Relaxed structures from a DFT study of C on O's site in a stack of orthorhombic Hf0.5Zr0.5O2 between TiN(111) electrodes with 5.6 more O per nm²

They can include metastable forms and reference structures, such as a clean host or a free molecule. Learned potentials proposed many of the starting structures, and made any amorphous part.

A periodic cell (CHf36N60O161Ti80Zr36), relaxed in r2SCAN:
374
Lattice="15.1531 0 0 0 10.5307 0 -0.4786 1.3889 25.1728" pbc="T T T"
Ti 1.708 2.485 0.035
Ti 7.692 2.513 0.012
Ti 10.652 2.496 0.002
Ti 4.665 2.56 0.011
Ti 9.162 5.065 0.026
Ti 12.271 5.223 0.025
Ti 1.679 7.762 0.044
Ti 4.649 7.836 0.004
Ti 7.723 7.788 0.002
Ti 10.732 7.803 0.025
Ti 9.183 10.333 0.036
Ti 3.166 10.356 0.047
Ti 3.205 5.107 0.068
N 12.244 3.441 1.012
N 1.659 0.757 1.134
N 4.678 0.778 1.117
N 7.689 0.766 1.126
N 10.712 0.755 1.104
N 13.77 0.827 1.06
N 0.175 3.424 1.084
N 6.186 3.422 1.113
N 1.65 6.017 1.122
N 7.693 6.035 1.123
N 10.733 6 1.073
N 4.684 6.062 1.134
N 13.773 6.072 1.1
N 0.127 8.692 1.08
N 6.193 8.686 1.105
N 12.265 8.707 1.089
N 3.182 3.388 1.168
N 9.186 3.36 1.166
N 3.165 8.65 1.165
N 9.215 8.628 1.155
Ti 13.782 4.303 2.248
Ti 9.216 1.639 2.301
Ti 0.116 1.655 2.285
Ti 3.156 1.653 2.305
Ti 6.187 1.662 2.304
Ti 12.273 1.682 2.26
Ti 1.655 4.284 2.299
Ti 4.692 4.277 2.329
Ti 7.684 4.269 2.323
Ti 10.72 4.263 2.278
Ti 0.106 6.923 2.291
Ti 3.182 6.932 2.321
Ti 6.189 6.926 2.298
Ti 9.218 6.912 2.297
Ti 12.272 6.943 2.292
Ti 4.678 9.54 2.316
Ti 7.7 9.536 2.318
Ti 10.728 9.547 2.286
Ti 1.658 9.554 2.299
Ti 13.768 9.583 2.271
N 1.639 2.535 3.542
N 10.74 2.531 3.53
N 13.77 2.547 3.514
N 0.124 5.174 3.526
N 9.214 5.151 3.546
N 12.258 5.175 3.513
N 1.633 7.799 3.538
N 10.745 7.794 3.537
N 13.769 7.812 3.526
N 0.125 10.442 3.529
N 9.211 10.415 3.548
N 12.259 10.449 3.513
N 4.679 2.52 3.564
N 7.701 2.515 3.567
N 3.163 5.168 3.552
N 6.189 5.154 3.562
N 4.68 7.791 3.566
N 7.704 7.779 3.563
N 3.163 10.433 3.553
N 6.186 10.417 3.555
Ti 1.629 0.79 4.788
Ti 4.684 0.765 4.805
Ti 7.687 0.751 4.805
Ti 10.733 0.78 4.773
Ti 13.769 0.777 4.778
Ti 0.119 3.429 4.768
Ti 3.156 3.413 4.801
Ti 6.196 3.385 4.825
Ti 9.224 3.413 4.793
Ti 12.266 3.432 4.757
Ti 4.684 6.027 4.802
Ti 7.692 6.014 4.81
Ti 10.732 6.039 4.779
Ti 13.771 6.039 4.786
Ti 1.635 6.052 4.786
Ti 6.193 8.647 4.816
Ti 0.118 8.692 4.778
Ti 3.149 8.677 4.798
Ti 9.22 8.671 4.786
Ti 12.269 8.693 4.766
N 12.255 1.678 5.947
N 1.637 4.31 5.943
N 10.74 4.322 5.928
N 1.639 9.579 5.949
N 10.745 9.587 5.923
N 6.178 1.607 6.024
N 9.228 1.644 5.964
N 0.131 1.655 5.987
N 3.155 1.68 5.962
N 7.712 4.242 6.023
N 4.661 4.278 5.977
N 13.76 4.303 5.971
N 0.131 6.925 5.981
N 3.158 6.945 5.963
N 6.177 6.868 6.021
N 9.23 6.907 5.97
N 12.257 6.948 5.961
N 4.654 9.543 5.97
N 7.704 9.508 6.007
N 13.763 9.568 5.966
Ti 10.752 2.599 7.013
Ti 3.135 5.201 7.043
Ti 12.205 5.189 7.036
Ti 10.741 7.869 7.025
Ti 12.221 10.443 7.033
Ti 7.705 2.447 7.096
Ti 1.672 2.582 7.053
Ti 4.652 2.559 7.087
Ti 13.767 2.56 7.051
Ti 6.177 5.079 7.108
Ti 0.145 5.16 7.07
Ti 9.244 5.173 7.08
Ti 7.706 7.729 7.096
Ti 1.663 7.848 7.059
Ti 4.657 7.832 7.082
Ti 13.775 7.835 7.072
Ti 6.168 10.331 7.105
Ti 0.138 10.399 7.084
Ti 9.239 10.418 7.054
Ti 3.137 10.469 7.051
O 10.729 0.843 8.238
O 1.619 0.842 8.329
O 3.157 3.497 8.287
O 12.279 3.465 8.33
O 1.632 6.094 8.333
O 10.731 6.158 8.258
O 3.165 8.76 8.293
O 6.233 8.517 8.419
O 9.281 8.609 8.396
O 12.289 8.758 8.368
O 4.564 0.65 8.506
O 7.558 0.658 8.465
O 13.95 0.772 8.527
O 6.29 3.246 8.466
O 9.334 3.275 8.5
O -0.029 3.401 8.512
O 4.578 5.915 8.505
O 7.586 5.865 8.461
O 13.976 6.034 8.514
O 0.032 8.648 8.459
Hf 0.469 1.756 9.794
Hf 13.461 4.375 9.785
Hf 0.474 7.05 9.792
Hf 5.825 1.597 9.881
Hf 10.606 1.928 9.933
Hf 8.067 4.259 9.876
Hf 5.833 6.901 9.889
Hf 8.128 9.611 9.862
Hf 13.335 9.744 9.904
Hf 3.283 4.608 10.025
Hf 10.662 7.186 10.031
Hf 3.301 9.846 10.05
O 1.832 3.182 10.645
O 12.117 5.746 10.556
O 12.044 0.652 10.682
O 9.313 5.718 10.702
O 7.321 7.908 10.713
O 1.853 8.438 10.653
O 9.255 0.695 10.759
O 4.587 3.17 10.779
O 4.633 8.44 10.822
O 1.893 0.633 10.879
O 7.164 2.692 10.892
O 12.02 3.222 10.878
O 6.672 5.285 10.886
O 1.901 5.914 10.887
O 12.056 8.512 10.944
O 6.692 10.542 10.918
O 9.523 8.648 11.035
O 14.518 3.144 11.14
O 14.584 5.781 11.136
O 14.519 8.433 11.09
O 4.42 0.704 11.239
O 4.425 5.968 11.243
O 14.564 11.052 11.152
O 9.513 3.26 11.277
Zr 3.063 2.134 12.096
Zr 10.862 4.694 12.079
Zr 3.092 7.407 12.13
Zr 13.088 1.875 12.171
Zr 0.909 4.559 12.202
O 10.776 6.829 12.186
Zr 13.119 7.114 12.17
Zr 0.904 9.805 12.195
Zr 8.284 1.794 12.43
Zr 5.476 4.387 12.411
Zr 8.373 7.083 12.384
Zr 5.493 9.668 12.492
Zr 10.642 9.411 12.601
O 6.683 8.193 13.172
O 12.423 5.525 13.329
O 6.854 3.134 13.437
O 11.788 3.06 13.365
O 7.109 5.714 13.427
O 9.537 10.94 13.414
O 12.209 10.902 13.355
O 1.652 3.068 13.455
O 2.125 5.853 13.451
O 1.653 8.347 13.464
O 12.086 8.337 13.546
O 2.1 11.115 13.457
O 6.971 11.051 13.453
O 4.308 2.708 13.686
O 9.69 5.271 13.769
O 14.302 7.689 13.845
O 4.245 7.962 13.793
O 14.192 2.417 13.903
C 9.317 8.212 13.893
O -0.249 10.373 13.91
O 9.225 2.682 14.045
O -0.19 5.042 13.963
O 4.719 5.285 14.082
O 4.652 10.554 14.14
Hf 10.85 6.889 14.585
Hf 10.911 1.519 14.681
Hf 0.733 1.571 14.738
Hf 13.22 4.153 14.67
Hf 3.042 4.265 14.668
Hf 8.118 4.28 14.714
Hf 0.739 6.831 14.725
Hf 5.903 6.955 14.682
Hf 3.006 9.508 14.698
Hf 13.252 9.513 14.744
Hf 5.791 1.655 14.754
Hf 8.561 9.837 15.002
O 11.824 3.001 15.92
O 12.237 5.608 15.872
O 6.842 8.383 15.904
O 1.758 2.984 15.966
O 6.754 3.094 15.975
O 2.133 5.607 15.995
O 7.154 5.709 15.964
O 1.756 8.233 15.986
O 11.888 8.244 15.976
O 2.096 10.879 16.005
O 7.086 11.028 16.016
O 12.359 11.001 15.967
O 9.701 1.052 16.313
O 4.117 3.735 16.418
O 9.842 6.388 16.387
O -0.234 1.079 16.52
O 4.764 1.159 16.539
O 14.239 3.7 16.46
O 9.127 3.772 16.498
O -0.249 6.33 16.488
O 4.818 6.445 16.513
O 4.103 9.008 16.464
O 14.269 8.971 16.463
O 9.099 9.058 16.799
Zr 13.219 1.98 17.236
Zr 5.753 4.649 17.24
Zr 10.843 4.616 17.162
Zr 8.17 7.245 17.225
Zr 13.211 7.2 17.206
Zr 5.778 9.87 17.223
Zr 10.913 9.874 17.16
Zr 3.102 1.98 17.301
Zr 8.119 2.021 17.251
Zr 0.739 4.59 17.265
Zr 3.136 7.234 17.284
Zr 0.735 9.858 17.315
O 12.193 5.852 18.437
O 11.827 3.225 18.473
O 7.139 5.89 18.523
O 11.838 8.47 18.493
O 7.162 11.146 18.542
O 12.21 11.134 18.529
O 1.751 3.274 18.589
O 6.785 3.271 18.562
O 2.088 5.893 18.579
O 1.772 8.537 18.599
O 6.759 8.518 18.553
O 2.087 11.173 18.606
O 9.809 5.183 18.924
O 9.177 2.548 18.996
O 14.254 2.554 18.987
O -0.314 5.205 18.994
O 4.718 5.214 18.999
O 14.25 7.852 18.96
O 4.742 10.471 19.011
O 9.844 10.453 19.019
O 4.13 2.59 19.062
O 4.134 7.844 19.063
O 9.133 7.773 19.074
O -0.294 10.454 19.07
Hf 13.152 4.284 19.711
Hf 10.869 6.917 19.719
Hf 0.705 1.677 19.835
Hf 5.814 1.659 19.768
Hf 10.838 1.656 19.759
Hf 3.092 4.31 19.843
Hf 8.198 4.31 19.778
Hf 0.702 6.937 19.772
Hf 5.821 6.936 19.768
Hf 8.195 9.548 19.75
Hf 13.154 9.529 19.761
Hf 3.137 9.568 19.837
O 11.823 3.003 21.046
O 12.19 5.635 20.957
O 11.8 8.267 21.046
O 7.116 5.607 21.074
O 7.132 10.874 21.077
O 12.208 10.947 21.141
O 1.689 3 21.188
O 6.751 3.007 21.172
O 2.079 5.642 21.183
O 6.773 8.248 21.195
O 1.676 8.267 21.191
O 2.124 10.89 21.189
O 9.732 6.283 21.347
O 14.184 3.655 21.381
O 4.747 6.299 21.431
O -0.339 6.355 21.425
O 14.139 8.977 21.448
O 4.768 11.569 21.444
O 9.765 11.571 21.443
O 9.199 3.657 21.458
O 9.183 8.935 21.501
O -0.306 11.564 21.546
O 4.114 3.663 21.561
O 4.12 8.902 21.568
Zr 8.193 1.945 22.225
Zr 10.814 9.829 22.223
Zr 3.157 1.938 22.264
Zr 13.25 2.057 22.332
Zr 10.841 4.681 22.284
Zr 3.146 7.144 22.294
Zr 8.209 7.14 22.255
Zr 0.591 9.806 22.262
Zr 0.463 4.699 22.358
Zr 5.704 4.682 22.378
Zr 5.714 9.923 22.373
Zr 13.241 7.236 22.477
O 11.705 6.255 23.327
O 14.039 5.469 23.619
O 11.829 3.172 23.745
O 11.833 8.765 23.728
O -0.304 3.005 23.847
O 9.587 5.276 23.831
O 7.027 5.809 23.759
O -0.283 8.375 23.829
O 7.157 10.993 23.783
O 5.709 3.184 23.903
O 1.415 5.667 23.943
O 4.207 5.703 23.868
O 5.707 8.465 23.921
O 1.198 10.882 23.946
O 4.202 10.954 23.871
O 13.299 11.145 23.89
O 8.64 2.834 24.004
O 2.711 2.953 23.988
O 2.698 8.249 23.979
O 8.703 8.165 23.989
O 10.211 10.875 23.976
Ti 13.375 3.979 25.083
Ti -0.347 6.593 25.108
Ti 13.291 9.213 25.105
Ti -0.315 11.868 25.147
Ti 5.681 6.573 25.165
Ti 5.7 11.832 25.156
Ti 11.76 11.849 25.156

A periodic cell (CHf36N60O161Ti80Zr36), relaxed in r2SCAN:
374
Lattice="15.1531 0 0 0 10.5307 0 -0.4786 1.3889 25.1728" pbc="T T T"
Ti 1.757 2.458 0.029
Ti 4.737 2.524 0.015
Ti 7.755 2.482 0.014
Ti 10.721 2.455 0.011
Ti 9.237 5.044 0.028
Ti 12.337 5.175 0.041
Ti 1.738 7.742 0.035
Ti 4.721 7.792 0.013
Ti 7.782 7.765 0.002
Ti 10.801 7.768 0.017
Ti 3.229 10.323 0.044
Ti 9.239 10.304 0.034
Ti 3.266 5.075 0.066
N 12.306 3.409 1.022
N 1.725 0.726 1.127
N 4.744 0.743 1.117
N 7.755 0.736 1.13
N 10.771 0.72 1.111
N 13.828 0.793 1.065
N 0.235 3.399 1.081
N 6.254 3.393 1.114
N 1.712 5.989 1.115
N 4.748 6.025 1.137
N 7.76 6.002 1.118
N 10.8 5.965 1.074
N 13.832 6.034 1.119
N 0.18 8.662 1.062
N 6.26 8.654 1.108
N 12.328 8.677 1.082
N 9.248 3.327 1.17
N 3.248 3.353 1.16
N 3.233 8.616 1.16
N 9.284 8.594 1.152
Ti 0.184 1.612 2.281
Ti 3.223 1.616 2.296
Ti 6.255 1.627 2.305
Ti 9.282 1.603 2.31
Ti 12.337 1.645 2.264
Ti 1.723 4.249 2.294
Ti 4.762 4.247 2.327
Ti 7.751 4.236 2.328
Ti 10.777 4.232 2.287
Ti 13.85 4.267 2.255
Ti 0.173 6.886 2.288
Ti 3.245 6.894 2.311
Ti 6.256 6.889 2.301
Ti 9.29 6.878 2.297
Ti 12.333 6.907 2.287
Ti 1.727 9.523 2.291
Ti 4.748 9.505 2.313
Ti 7.765 9.503 2.325
Ti 10.786 9.517 2.29
Ti 13.832 9.549 2.262
N 1.712 2.492 3.528
N 10.803 2.495 3.536
N 13.837 2.508 3.508
N 0.196 5.139 3.522
N 3.235 5.127 3.548
N 12.319 5.137 3.514
N 1.702 7.757 3.528
N 10.809 7.76 3.536
N 13.834 7.776 3.515
N 0.191 10.401 3.52
N 3.239 10.388 3.543
N 12.32 10.41 3.514
N 4.753 2.484 3.559
N 7.769 2.48 3.571
N 6.261 5.114 3.566
N 9.277 5.112 3.554
N 7.775 7.743 3.564
N 4.756 7.753 3.564
N 6.263 10.375 3.557
N 9.277 10.378 3.559
Ti 0.196 3.38 4.746
Ti 1.712 0.74 4.768
Ti 4.765 0.726 4.801
Ti 7.762 0.72 4.809
Ti 10.8 0.745 4.787
Ti 13.829 0.741 4.767
Ti 6.27 3.334 4.837
Ti 3.23 3.361 4.789
Ti 9.289 3.37 4.812
Ti 12.332 3.382 4.754
Ti 1.716 6.008 4.777
Ti 4.761 5.991 4.804
Ti 7.761 5.986 4.808
Ti 10.796 6.004 4.781
Ti 13.837 6.005 4.776
Ti 0.191 8.646 4.757
Ti 3.225 8.624 4.785
Ti 6.271 8.599 4.829
Ti 9.293 8.63 4.801
Ti 12.337 8.648 4.762
N 3.243 1.619 5.935
N 12.327 1.641 5.949
N 1.714 4.254 5.923
N 10.804 4.28 5.947
N 13.836 4.267 5.942
N 12.323 6.915 5.94
N 1.717 9.511 5.921
N 10.813 9.548 5.946
N 13.831 9.527 5.947
N 0.211 1.6 5.969
N 6.246 1.578 6.019
N 9.299 1.607 5.981
N 4.735 4.237 5.986
N 7.777 4.193 6.048
N 6.248 6.839 6.019
N 0.201 6.875 5.977
N 3.237 6.89 5.951
N 9.305 6.869 5.971
N 4.742 9.496 5.978
N 7.779 9.458 6.033
Ti 1.76 2.526 7.028
Ti 10.842 2.545 7.029
Ti 13.856 2.541 7.023
Ti 3.206 5.152 7.045
Ti 12.287 5.169 7.014
Ti 1.739 7.785 7.049
Ti 10.833 7.813 7.033
Ti 3.208 10.413 7.023
Ti 12.3 10.411 7.034
Ti 7.772 2.369 7.128
Ti 4.702 2.506 7.085
Ti 0.228 5.067 7.066
Ti 6.251 5.078 7.107
Ti 9.298 5.153 7.096
Ti 7.788 7.641 7.115
Ti 4.706 7.764 7.082
Ti 13.838 7.795 7.055
Ti 0.226 10.314 7.057
Ti 6.259 10.343 7.097
Ti 9.298 10.402 7.086
O 1.737 0.703 8.319
O 10.788 0.824 8.293
O 0.239 3.281 8.277
O 3.193 3.454 8.313
O 12.384 3.485 8.266
O 10.796 6.096 8.273
O 0.18 8.56 8.338
O 3.214 8.714 8.282
O 4.631 5.929 8.45
O 1.706 5.999 8.401
O 12.401 8.746 8.353
O 4.615 0.624 8.486
O 7.715 0.578 8.453
O 14.01 0.652 8.498
O 6.336 3.215 8.495
O 7.658 5.833 8.481
O 13.975 5.969 8.465
O 6.382 8.503 8.509
O 9.343 8.528 8.46
O 9.35 3.237 8.552
Hf 0.433 1.709 9.682
Hf 0.427 7.056 9.754
Hf 7.914 9.47 9.821
Hf 5.674 1.657 9.944
Hf 7.992 4.217 9.901
Hf 13.251 4.467 9.857
Hf 5.732 6.868 9.941
Hf 10.475 1.911 9.99
Hf 3.075 4.62 10.038
Hf 10.53 7.229 9.988
Hf 3.191 9.889 9.995
Hf 13.206 9.854 9.974
O 14.13 2.803 10.447
O 11.99 0.761 10.737
O 1.611 3.254 10.724
O 11.979 5.872 10.68
O 1.753 8.491 10.655
O 4.439 3.189 10.8
O 11.751 3.337 10.821
O 9.243 5.761 10.762
O 4.494 8.443 10.78
O 6.554 10.528 10.827
O 1.813 0.674 10.886
O 7.084 2.632 10.933
O 6.555 5.225 10.863
O 11.854 8.584 10.9
O 9.261 0.614 10.984
O 1.772 5.966 10.964
O 7.054 7.922 10.975
O 14.395 8.47 10.996
O 14.489 5.866 11.065
O 9.326 8.56 11.051
O 4.287 5.964 11.211
O 14.5 11.051 11.242
O 4.299 0.725 11.26
O 9.353 3.283 11.332
Zr 2.91 2.186 12.127
Zr 10.745 4.769 12.097
Zr 12.997 7.199 12.128
Zr 2.972 7.435 12.116
Zr 13.089 2.063 12.175
Zr 0.828 9.854 12.197
Zr 0.679 4.682 12.348
Zr 5.319 4.412 12.435
Zr 8.378 7.069 12.442
Zr 5.36 9.658 12.42
Zr 8.245 1.821 12.491
O 13.87 3.932 12.502
Zr 10.491 9.524 12.497
O 11.599 3.126 13.357
O 6.757 3.194 13.447
O 12.192 5.721 13.403
O 6.917 5.82 13.422
O 11.996 8.465 13.449
O 12.034 11.001 13.379
O 6.862 11.09 13.389
O 1.476 3.105 13.486
O 2.007 5.93 13.486
O 1.609 8.41 13.491
O 6.735 8.446 13.484
O 2.024 11.161 13.46
O 4.189 2.732 13.715
O 9.497 5.434 13.684
O 4.228 7.995 13.701
O 9.437 10.914 13.683
O 14.216 7.729 13.849
C 9.377 8.275 13.831
O 14.868 10.377 13.93
O 9.13 2.755 14.087
O 4.584 5.322 14.116
O 4.599 10.576 14.112
O 13.957 2.248 14.251
O -0.161 5.147 14.287
Hf 13.2 4.205 14.576
Hf 10.854 6.96 14.593
Hf 10.846 1.684 14.682
Hf 2.911 4.311 14.689
Hf 8 4.362 14.713
Hf 5.749 6.972 14.735
Hf 2.958 9.571 14.7
Hf 7.993 9.59 14.691
Hf 13.19 9.586 14.696
Hf 0.638 1.593 14.793
Hf 5.706 1.71 14.75
Hf 0.662 6.959 14.81
O 11.765 3.1 15.908
O 12.221 5.69 15.888
O 11.785 8.35 15.926
O 12.153 10.963 15.934
O 1.675 3.026 15.993
O 6.693 3.13 15.978
O 2.09 5.68 16.036
O 7.084 5.754 15.974
O 1.722 8.313 16.033
O 6.726 8.374 15.994
O 2.032 10.919 16.011
O 7.072 11.064 15.972
O 4.051 3.77 16.421
O 9.793 6.436 16.359
O 4.083 9.036 16.432
O 14.202 9.022 16.424
O 4.711 1.192 16.526
O 9.791 1.17 16.456
O 14.145 3.772 16.517
O 9.068 3.851 16.48
O 4.749 6.465 16.537
O 9.04 9.132 16.543
O -0.298 1.089 16.603
O -0.262 6.455 16.626
Zr 10.811 4.675 17.149
Zr 13.148 2.029 17.191
Zr 8.118 2.059 17.222
Zr 8.155 7.302 17.234
Zr 13.131 7.276 17.184
Zr 10.763 9.911 17.231
Zr 3.042 2.031 17.306
Zr 0.654 4.645 17.269
Zr 5.693 4.669 17.261
Zr 3.076 7.275 17.314
Zr 0.676 9.879 17.338
Zr 5.725 9.936 17.251
O 12.155 5.905 18.442
O 11.771 3.269 18.463
O 7.104 5.948 18.522
O 11.794 8.527 18.476
O 7.118 11.208 18.528
O 12.162 11.176 18.524
O 1.698 3.318 18.589
O 6.751 3.321 18.56
O 2.05 5.939 18.613
O 1.735 8.576 18.624
O 6.739 8.58 18.571
O 2.042 11.213 18.604
O 9.763 5.239 18.912
O 4.091 2.634 19.049
O 9.133 2.587 18.998
O 14.182 2.569 18.976
O -0.342 5.225 19.045
O 4.678 5.251 19.011
O 9.147 7.866 18.993
O 14.196 7.899 18.958
O 4.699 10.521 19.005
O 9.788 10.479 19.028
O 4.11 7.894 19.06
O -0.321 10.474 19.104
Hf 13.113 4.309 19.707
Hf 10.84 6.947 19.727
Hf 0.65 1.719 19.819
Hf 5.779 1.717 19.768
Hf 10.804 1.711 19.752
Hf 8.163 4.349 19.775
Hf 3.039 4.352 19.844
Hf 0.64 6.974 19.782
Hf 5.785 6.972 19.771
Hf 3.1 9.61 19.85
Hf 8.123 9.594 19.787
Hf 13.12 9.569 19.764
O 11.786 3.032 21.041
O 12.155 5.665 20.956
O 11.768 8.302 21.025
O 7.078 5.639 21.068
O 7.082 10.918 21.079
O 12.178 10.986 21.142
O 1.659 3.036 21.181
O 6.729 3.042 21.16
O 2.044 5.668 21.196
O 1.652 8.3 21.202
O 6.758 8.282 21.177
O 2.091 10.92 21.182
O 9.688 6.311 21.343
O 14.149 3.676 21.383
O 4.724 6.335 21.438
O -0.367 6.392 21.447
O 4.728 11.604 21.439
O 9.725 11.596 21.438
O 9.173 3.692 21.453
O 9.149 8.956 21.489
O 14.103 9.011 21.453
O -0.322 11.6 21.544
O 4.091 3.696 21.552
O 4.103 8.935 21.566
Zr 3.119 1.976 22.237
Zr 8.167 1.983 22.228
Zr 10.789 9.853 22.214
Zr 13.226 2.071 22.328
Zr 10.822 4.702 22.285
Zr 3.119 7.171 22.278
Zr 8.167 7.171 22.26
Zr 0.56 9.841 22.259
Zr 0.428 4.726 22.364
Zr 5.686 4.704 22.386
Zr 5.681 9.96 22.403
Zr 13.212 7.281 22.498
O 11.665 6.306 23.329
O 14.017 5.484 23.645
O 11.865 3.167 23.745
O 7.067 5.811 23.741
O 11.899 8.831 23.668
O -0.249 3.022 23.839
O 9.61 5.221 23.849
O -0.228 8.375 23.813
O 7.207 10.98 23.778
O 5.776 3.167 23.887
O 1.437 5.646 23.947
O 4.26 5.663 23.875
O 5.769 8.444 23.906
O 1.255 10.874 23.937
O 4.275 10.908 23.882
O 13.362 11.161 23.882
O 8.7 2.803 24.007
O 2.771 2.927 23.997
O 8.771 8.144 23.984
O 2.758 8.22 23.993
O 10.258 10.864 23.984
Ti 13.433 3.942 25.095
Ti -0.296 6.59 25.104
Ti 13.342 9.145 25.091
Ti -0.259 11.86 25.137
Ti 5.739 6.547 25.165
Ti 5.768 11.807 25.16
Ti 11.818 11.824 25.158
